Relaxed crystal structures

ThIr2Ge2 (I4/mmm), relaxed in r2SCAN:
{"group": "I4/mmm", "cell": {"a": 4.177, "c": 10.423}, "sites": [["Th", "2a", 0, 0, 0], ["Ir", "4d", 0, 0.5, 0.25], ["Ge", "4e", 0, 0, 0.3787]]}

ThOsGe3 (I4mm), relaxed in r2SCAN:
{"group": "I4mm", "cell": {"a": 4.399, "c": 10.181}, "sites": [["Th", "2a", 0, 0, 0], ["Os", "2a", 0, 0, 0.6676], ["Ge", "2a", 0, 0, 0.4342], ["Ge", "4b", 0, 0.5, 0.2701]]}

ThOs2Ge2 (P4/nmm), relaxed in r2SCAN:
{"group": "P4/nmm", "origin": 2, "cell": {"a": 4.317, "c": 9.903}, "sites": [["Th", "2c", 0.25, 0.25, 0.7541], ["Os", "2a", 0.75, 0.25, 0], ["Ge", "2c", 0.25, 0.25, 0.1249], ["Ge", "2b", 0.75, 0.25, 0.5], ["Os", "2c", 0.25, 0.25, 0.3717]]}

ThPt2Ge2 (P4/nmm), no spin, relaxed in r2SCAN:
{"group": "P4/nmm", "origin": 2, "cell": {"a": 4.373, "c": 9.961}, "sites": [["Th", "2c", 0.25, 0.25, 0.7542], ["Pt", "2a", 0.75, 0.25, 0], ["Ge", "2c", 0.25, 0.25, 0.1318], ["Ge", "2b", 0.75, 0.25, 0.5], ["Pt", "2c", 0.25, 0.25, 0.3783]]}

ThFe2Ge2 (I4/mmm), relaxed in r2SCAN:
{"group": "I4/mmm", "cell": {"a": 4.055, "c": 10.826}, "sites": [["Th", "2a", 0, 0, 0], ["Fe", "4d", 0, 0.5, 0.25], ["Ge", "4e", 0, 0, 0.3815]]}
